Relaxed structures: Fm-3m Pt(100) on Pm-3m HoHg(100)

9 cells of Pt(100) on 5 of HoHg(100), with [01-1] along [012]; the film is strained by −2.0% and −2.0% in the plane and +3.0% along its normal. The learned potential PET-MAD placed the film on the substrate, for up to three pairs of terminations. DFT then relaxed up to 6 Å on each side of the interface, with the rest of the substrate held and the rest of the film rigid, and the same atoms of each slab alone.

The interface (Hg20Ho20Pt54), relaxed in r2SCAN+rVV10:
94
Lattice="3.66 7.32 0 -7.32 3.66 0 0 0 38.4" pbc="T T F"
Hg -1.831 1.824 6.578
Hg -5.491 5.484 6.578
Hg -1.831 5.484 6.578
Hg 1.829 5.484 6.578
Hg -1.831 9.144 6.578
Ho -3.66 3.655 8.26
Ho 0 3.655 8.26
Ho -3.66 7.315 8.26
Ho 0 7.315 8.26
Ho -3.66 10.975 8.26
Hg -1.826 1.836 10.144
Hg -5.486 5.496 10.144
Hg -1.826 5.496 10.144
Hg 1.834 5.496 10.144
Hg -1.826 9.156 10.144
Ho 0 0 12.024
Ho -3.66 3.66 12.024
Ho 0 3.66 12.024
Ho -3.66 7.32 12.024
Ho 0 7.32 12.024
Hg -1.83 1.83 13.854
Hg -5.49 5.49 13.854
Hg -1.83 5.49 13.854
Hg 1.83 5.49 13.854
Hg -1.83 9.15 13.854
Ho -3.651 7.313 15.523
Ho -3.659 3.647 15.682
Ho -7.309 3.667 15.656
Ho -0.013 3.67 15.665
Ho 0.008 7.32 15.674
Hg 1.921 5.413 17.335
Hg -5.422 5.578 17.345
Hg -1.908 5.569 17.389
Hg -1.917 9.067 17.378
Hg -1.805 1.81 17.473
Ho -3.856 3.15 19.534
Ho -0.44 3.875 19.525
Ho -7.026 4.115 19.523
Ho 0.524 7.045 19.534
Ho -3.705 7.314 19.485
Pt 1.369 4.801 21.358
Pt -4.792 4.91 21.386
Pt -1.206 6.082 21.405
Pt -2.413 9.649 21.365
Pt 0.109 2.342 21.655
Pt -2.317 3.665 21.668
Pt 2.438 7.232 21.658
Pt 0.018 8.569 21.672
Pt -3.582 7.271 22.017
Pt -1.761 1.788 23.689
Pt -4.236 3.054 23.685
Pt -6.615 4.186 23.674
Pt -0.497 4.256 23.681
Pt 0.638 6.637 23.682
Pt -2.947 5.402 23.773
Pt -5.466 6.635 23.765
Pt -1.716 7.925 23.771
Pt -4.235 9.152 23.762
Pt 0.059 2.38 25.748
Pt 2.491 7.288 25.747
Pt -2.353 3.608 25.753
Pt -4.809 4.832 25.777
Pt 1.283 4.833 25.776
Pt -1.142 6.062 25.778
Pt -3.59 7.278 25.768
Pt 0.079 8.517 25.752
Pt -2.377 9.727 25.776
Pt -1.761 1.789 27.789
Pt -4.201 3.009 27.789
Pt -6.641 4.229 27.789
Pt -0.541 4.229 27.789
Pt -2.981 5.449 27.789
Pt -5.421 6.669 27.789
Pt 0.679 6.669 27.789
Pt -1.761 7.889 27.789
Pt -4.201 9.109 27.789
Pt 0.068 2.398 29.808
Pt -2.372 3.619 29.808
Pt -4.812 4.838 29.808
Pt 1.288 4.838 29.808
Pt -1.152 6.059 29.808
Pt -3.592 7.279 29.808
Pt 2.508 7.279 29.808
Pt 0.068 8.498 29.808
Pt -2.372 9.719 29.808
Pt -1.762 1.789 31.777
Pt -4.202 3.009 31.777
Pt -6.642 4.229 31.777
Pt -0.542 4.229 31.777
Pt -2.982 5.449 31.777
Pt -5.422 6.669 31.777
Pt 0.678 6.669 31.777
Pt -1.762 7.889 31.777
Pt -4.202 9.109 31.777

The strained slab of Fm-3m Pt(100) alone (Pt54), relaxed in r2SCAN+rVV10:
54
Lattice="3.66 7.32 0 -7.32 3.66 0 0 0 23.04" pbc="T T F"
Pt 0.08 2.392 6.506
Pt -2.359 3.614 6.506
Pt -4.8 4.833 6.506
Pt 1.301 4.832 6.506
Pt -1.138 6.053 6.506
Pt -3.579 7.272 6.506
Pt 2.518 7.273 6.505
Pt 0.079 8.495 6.506
Pt -2.362 9.714 6.506
Pt -1.75 1.783 8.495
Pt -4.19 3.004 8.495
Pt -6.631 4.223 8.495
Pt -0.529 4.223 8.495
Pt -2.969 5.443 8.496
Pt -5.409 6.662 8.496
Pt 0.69 6.663 8.495
Pt -1.75 7.883 8.496
Pt -4.19 9.103 8.495
Pt 0.08 2.392 10.508
Pt -2.359 3.613 10.508
Pt -4.8 4.832 10.508
Pt 1.3 4.832 10.508
Pt -1.139 6.053 10.508
Pt -3.579 7.272 10.508
Pt 2.52 7.272 10.508
Pt 0.08 8.493 10.508
Pt -2.36 9.713 10.508
Pt -1.75 1.782 12.527
Pt -4.19 3.002 12.527
Pt -6.63 4.222 12.527
Pt -0.53 4.222 12.527
Pt -2.97 5.442 12.527
Pt -5.41 6.662 12.527
Pt 0.69 6.662 12.527
Pt -1.75 7.882 12.527
Pt -4.19 9.102 12.527
Pt 0.08 2.391 14.545
Pt -2.36 3.611 14.545
Pt -4.8 4.831 14.545
Pt 1.3 4.831 14.545
Pt -1.14 6.051 14.545
Pt -3.58 7.271 14.545
Pt 2.52 7.271 14.545
Pt 0.08 8.491 14.545
Pt -2.36 9.711 14.545
Pt -1.75 1.782 16.515
Pt -4.19 3.002 16.515
Pt -6.63 4.222 16.515
Pt -0.53 4.222 16.515
Pt -2.97 5.442 16.515
Pt -5.41 6.662 16.515
Pt 0.69 6.662 16.515
Pt -1.75 7.882 16.515
Pt -4.19 9.102 16.515
